Relaxed structures: Fm-3m BaF2(110) on Pm-3m LaAlO3(110)

3 cells of BaF2(110) on 4 of LaAlO3(110), with [1-1-2] along [001]; the film is strained by +0.1% and +0.1% in the plane and −0.1% along its normal. The learned potential PET-MAD placed the film on the substrate, for up to three pairs of terminations. DFT then relaxed up to 6 Å on each side of the interface, with the rest of the substrate held and the rest of the film rigid, and the same atoms of each slab alone.

The interface (28 Al, 27 Ba, 54 F, 28 La and 84 O atoms), relaxed in r2SCAN+rVV10:
221
Lattice="7.5497 0 0 0 10.6769 0 0 0 50.4" pbc="T T F"
O 1.888 4.324 6.548
O 5.663 4.324 6.548
O 1.888 9.662 6.548
O 5.663 9.662 6.548
O 0.001 2.528 7.448
O 3.776 2.528 7.448
O 0.001 7.867 7.448
O 3.776 7.867 7.448
La 0.001 5.275 7.512
La 3.776 5.275 7.512
La 0.001 10.613 7.512
La 3.776 10.613 7.512
Al 1.889 2.824 7.621
Al 5.664 2.824 7.621
Al 1.889 8.163 7.621
Al 5.664 8.163 7.621
O 1.889 1.278 8.756
O 5.664 1.278 8.756
O 1.889 6.617 8.756
O 5.664 6.617 8.756
O 1.887 3.895 9.074
O 5.662 3.895 9.074
O 1.887 9.234 9.074
O 5.662 9.234 9.074
O 0 0.019 10.232
Al 1.888 0.003 10.231
O 3.775 0.019 10.232
Al 5.663 0.003 10.231
Al 1.888 5.342 10.231
Al 5.663 5.342 10.231
O 0 5.357 10.232
O 3.775 5.357 10.232
La 3.773 2.647 10.257
La 7.548 2.647 10.257
La 3.773 7.986 10.257
La 7.548 7.986 10.257
O 1.888 1.38 11.525
O 5.663 1.38 11.525
O 1.888 6.718 11.525
O 5.663 6.718 11.525
O 1.89 4.064 11.64
O 5.664 4.064 11.64
O 1.89 9.403 11.64
O 5.664 9.403 11.64
La 0 0 12.908
La 3.775 0 12.908
O 0 2.669 12.908
Al 1.887 2.669 12.908
O 3.775 2.669 12.908
Al 5.662 2.669 12.908
La 0 5.338 12.908
La 3.775 5.338 12.908
O 0 8.008 12.908
Al 1.887 8.008 12.908
O 3.775 8.008 12.908
Al 5.662 8.008 12.908
O 1.887 1.335 14.242
O 5.662 1.335 14.242
O 1.887 4.004 14.242
O 5.662 4.004 14.242
O 1.887 6.673 14.242
O 5.662 6.673 14.242
O 1.887 9.342 14.242
O 5.662 9.342 14.242
O 0 0 15.577
Al 1.887 0 15.577
O 3.775 0 15.577
Al 5.662 0 15.577
La 0 2.669 15.577
La 3.775 2.669 15.577
O 0 5.338 15.577
Al 1.887 5.338 15.577
O 3.775 5.338 15.577
Al 5.662 5.338 15.577
La 0 8.008 15.577
La 3.775 8.008 15.577
O 1.887 1.335 16.912
O 5.662 1.335 16.912
O 1.887 4.004 16.912
O 5.662 4.004 16.912
O 1.887 6.673 16.912
O 5.662 6.673 16.912
O 1.887 9.342 16.912
O 5.662 9.342 16.912
La 0 0 18.246
La 3.775 0 18.246
O 0 2.669 18.246
Al 1.887 2.669 18.246
O 3.775 2.669 18.246
Al 5.662 2.669 18.246
La 0 5.338 18.246
La 3.775 5.338 18.246
O 0 8.008 18.246
Al 1.887 8.008 18.246
O 3.775 8.008 18.246
Al 5.662 8.008 18.246
O 5.636 4.086 19.494
O 5.646 9.444 19.487
O 1.922 1.351 19.627
O 1.909 4.016 19.567
O 1.928 6.687 19.593
O 1.898 9.355 19.579
O 5.635 1.414 19.674
O 5.62 6.758 19.677
O 7.546 5.373 20.799
O 0.004 0.062 20.88
La 3.778 2.638 20.886
La 0.003 2.663 20.895
Al 5.697 5.333 20.932
Al 1.848 5.356 20.914
La 0.049 7.958 20.926
La 3.745 8.027 20.898
Al 5.675 10.664 20.929
O 3.773 5.339 20.991
Al 1.881 10.669 20.966
O 3.775 10.656 20.997
O 5.718 3.846 22.031
O 5.776 9.19 22.04
O 1.81 4.012 22.187
O 1.782 9.28 22.224
O 1.833 6.647 22.318
O 1.843 1.29 22.402
O 5.701 1.196 22.473
O 5.718 6.501 22.488
O 3.778 2.599 23.451
Al 1.904 2.798 23.47
Al 5.652 2.806 23.486
La 3.704 5.336 23.462
O 3.815 7.96 23.478
Al 5.681 8.103 23.455
La 7.544 10.652 23.631
O 7.544 2.561 23.724
Al 1.901 8.088 23.677
O 7.516 7.842 23.8
La 3.83 10.582 23.771
La 0.095 5.27 23.998
O 5.58 4.245 24.613
O 5.684 9.493 24.626
O 1.885 9.622 24.815
O 2.002 3.937 24.88
F 2.051 6.755 24.966
F 4.365 1.138 25.859
F 7.344 0.511 26.274
F 7.246 5.78 26.389
Ba 7.216 8.515 26.52
Ba 2.001 1.724 26.604
Ba 4.644 4.958 26.841
F 4.864 7.431 26.761
F 3.253 3.274 28.165
F 3.174 0.408 28.55
Ba 5.69 1.4 28.458
F 0.937 7.662 28.642
Ba 3.456 8.528 28.646
F 5.918 9.49 28.64
F 0.612 2.302 28.657
F 6.016 4.07 28.724
Ba 0.931 4.96 28.696
F 3.305 5.988 28.832
F 7.086 0.53 30.752
Ba 2.066 1.426 30.769
F 4.614 2.231 30.778
Ba 4.614 4.908 30.843
F 7.161 5.864 30.775
F 4.66 7.643 30.804
Ba 7.159 8.557 30.819
F 2.129 9.424 30.809
F 2.084 4.077 30.876
F 3.357 0.517 32.987
Ba 5.874 1.407 32.987
F 0.841 2.297 32.987
F 5.874 4.076 32.987
Ba 0.841 4.966 32.987
F 3.357 5.856 32.987
F 0.841 7.635 32.987
Ba 3.357 8.525 32.987
F 5.874 9.415 32.987
F 7.132 0.517 35.162
Ba 2.099 1.407 35.162
F 4.616 2.297 35.162
F 2.099 4.076 35.162
Ba 4.616 4.966 35.162
F 7.132 5.856 35.162
F 4.616 7.635 35.162
Ba 7.132 8.525 35.162
F 2.099 9.415 35.162
F 3.357 0.517 37.337
Ba 5.874 1.407 37.337
F 0.841 2.297 37.337
F 5.874 4.076 37.337
Ba 0.841 4.966 37.337
F 3.357 5.856 37.337
F 0.841 7.635 37.337
Ba 3.357 8.525 37.337
F 5.874 9.415 37.337
F 7.132 0.519 39.532
Ba 2.099 1.406 39.5
F 4.623 2.293 39.533
F 2.099 4.078 39.532
Ba 4.615 4.965 39.5
F 7.139 5.851 39.533
F 4.616 7.637 39.532
Ba 7.132 8.524 39.5
F 2.106 9.411 39.533
F 3.353 0.523 41.691
F 0.85 2.29 41.692
F 5.869 4.082 41.691
F 3.367 5.849 41.692
F 0.836 7.641 41.691
F 5.883 9.408 41.692
Ba 5.874 1.405 41.772
Ba 0.841 4.964 41.772
Ba 3.357 8.523 41.772
Ba 2.101 1.404 43.742
Ba 4.617 4.963 43.742
Ba 7.134 8.522 43.742
F 7.232 0.448 43.824
F 4.523 2.363 43.825
F 2.199 4.006 43.824
F 7.04 5.922 43.825
F 4.716 7.565 43.824
F 2.007 9.481 43.825

The strained slab of Fm-3m BaF2(110) alone (27 Ba and 54 F atoms), relaxed in r2SCAN+rVV10:
81
Lattice="7.5497 0 0 0 10.6769 0 0 0 30.72" pbc="T T F"
F 7.228 0.457 6.712
F 4.54 2.358 6.711
F 2.195 4.016 6.711
F 7.057 5.917 6.711
F 4.711 7.575 6.711
F 2.023 9.476 6.71
Ba 2.108 1.407 6.778
Ba 4.625 4.966 6.778
Ba 7.141 8.525 6.778
F 3.358 0.524 8.835
Ba 5.882 1.407 8.763
F 0.859 2.291 8.834
F 5.874 4.083 8.835
Ba 0.849 4.966 8.763
F 3.376 5.85 8.835
F 0.842 7.643 8.835
Ba 3.365 8.524 8.762
F 5.892 9.409 8.835
F 7.139 0.52 10.998
Ba 2.107 1.407 11.028
F 4.628 2.295 10.998
F 2.105 4.079 10.999
Ba 4.623 4.966 11.028
F 7.144 5.855 10.998
F 4.622 7.638 10.998
Ba 7.14 8.525 11.027
F 2.111 9.414 10.998
F 3.365 0.519 13.188
Ba 5.882 1.408 13.188
F 0.849 2.298 13.188
F 5.882 4.078 13.188
Ba 0.849 4.967 13.188
F 3.365 5.857 13.188
F 0.849 7.637 13.188
Ba 3.365 8.526 13.188
F 5.882 9.416 13.188
F 7.14 0.519 15.363
Ba 2.107 1.408 15.363
F 4.624 2.298 15.363
F 2.107 4.078 15.363
Ba 4.624 4.967 15.363
F 7.14 5.857 15.363
F 4.624 7.637 15.363
Ba 7.14 8.526 15.363
F 2.107 9.416 15.363
F 3.365 0.519 17.538
Ba 5.882 1.408 17.538
F 0.849 2.298 17.538
F 5.882 4.078 17.538
Ba 0.849 4.967 17.538
F 3.365 5.857 17.538
F 0.849 7.637 17.538
Ba 3.365 8.526 17.538
F 5.882 9.416 17.538
F 7.14 0.521 19.733
Ba 2.107 1.407 19.701
F 4.631 2.294 19.734
F 2.107 4.08 19.733
Ba 4.623 4.966 19.701
F 7.147 5.853 19.734
F 4.623 7.638 19.733
Ba 7.14 8.525 19.701
F 2.114 9.412 19.734
F 3.361 0.524 21.891
F 0.858 2.292 21.894
F 5.877 4.083 21.891
F 3.375 5.851 21.894
F 0.844 7.642 21.891
F 5.891 9.41 21.894
Ba 5.882 1.406 21.973
Ba 0.849 4.965 21.973
Ba 3.365 8.524 21.973
Ba 2.109 1.405 23.943
Ba 4.625 4.964 23.943
Ba 7.142 8.523 23.943
F 7.24 0.449 24.025
F 4.531 2.364 24.026
F 2.207 4.008 24.025
F 7.048 5.923 24.026
F 4.724 7.567 24.025
F 2.014 9.482 24.026
